FrAg2CuSe2 (C2/m)

The starting structure is a guess, made by putting other elements into another crystal's structure, with its cell estimated from like compounds, by learned potentials and a fit to DFT's volumes.

Method
HSE06: hybrid DFT (VASP), gave the structure
r2SCAN: meta-GGA DFT (VASP), relaxed for itself
PET-MAD-S 1.6: machine-learned potential, relaxed for itself

Computing times, on virtual CPUs of a shared Intel Xeon server
Method | k-points | One run
HSE06 (VASP) | 2×2×2 | 7 min on 1 CPU
r2SCAN (VASP) | 5×5×4 | 4.4 min on 4 CPUs
mBJ (VASP) | 5×5×4 | 21 min on 1 CPU
DD-RSH-CAM (VASP) | 3×3×2 | 2.5 min on 4 CPUs
HSE06+BSE (VASP) | 5×5×4 | 31 min on 16 CPUs
PET-MAD-S 1.6 | n/a | under 1 s on 1 CPU
One run is the wall time to compute the 6-atom cell from scratch, at fixed geometry with those k-points, plus any analysis of its bands, orbitals and charges, which differs between methods. One run of DD-RSH-CAM (VASP) leaves out the run for its permittivity. Semilocal runs correct the energies, forces and stresses of HSE06 (VASP) for a coarse k-mesh, and a single run's time leaves them out. The time of a method with +BSE in its name includes its semilocal bands and screening, but not the run whose gap it borrows.

The HSE06 k-mesh is coarse, which can put its gap about 0.1 eV off.

Properties
Band gap (eV): HSE06 gives 2.81, r2SCAN gives 2.01
Formation energy (eV/atom): HSE06 gives −0.575, r2SCAN gives −0.515, PET-MAD-S 1.6 gives −0.469
Volume per atom (Å³): HSE06 gives 35.25, r2SCAN gives 33.54, PET-MAD-S 1.6 gives 32.98
Bulk modulus (GPa): HSE06 gives 11, r2SCAN gives 15, PET-MAD-S 1.6 gives 13
Harmonic-mean electron mass (m_e): r2SCAN gives 0.580
Harmonic-mean hole mass (m_e): r2SCAN gives 0.64

In HSE06 the gap is indirect; the valence edge is mainly Cu d, Se p and Ag d. GAM in the program VASP disagrees on the harmonic-mean electron mass, giving 0.369 m_e. mBJ in the program VASP disagrees on the harmonic-mean hole mass, giving 0.89 m_e. Excitons were added by the Bethe-Salpeter equation (HSE06+BSE, in VASP), on r2SCAN bands moved rigidly to the gap of HSE06. In tests, such excitons' binding energies lay 10 to 90% above those of published calculations. The ions are held still. In a polar crystal their screening weakens the real binding, at times severalfold if it is well under 1 eV. HSE06's gap is often 1 to 3 eV too narrow in a wide-gap crystal, and about 1 eV in a thin film, which puts the excitons too low by as much, and an index up to 15% too high. In HSE06+BSE, the lowest direct exciton's binding energy is 0.51 eV and the lowest bright exciton's energy is 2.49 eV. The binding energy counts from the smallest direct gap, and that exciton is bright.

Stability
At 0 K, PBEsol in the program VASP finds no imaginary vibration at the zone centre.

Structure
data_FrAg2CuSe2
_symmetry_space_group_name_H-M 'C2/m'
_symmetry_Int_Tables_number 12
_cell_length_a 9.89
_cell_length_b 6.065
_cell_length_c 7.054
_cell_angle_alpha 90
_cell_angle_beta 91.13
_cell_angle_gamma 90
loop_
_atom_site_label
_atom_site_fract_x
_atom_site_fract_y
_atom_site_fract_z
Cu1 0 0.5 0.5
Se1 0.3466 0 0.2539
Ag1 0.25 0.25 0.5
Fr1 0 0 0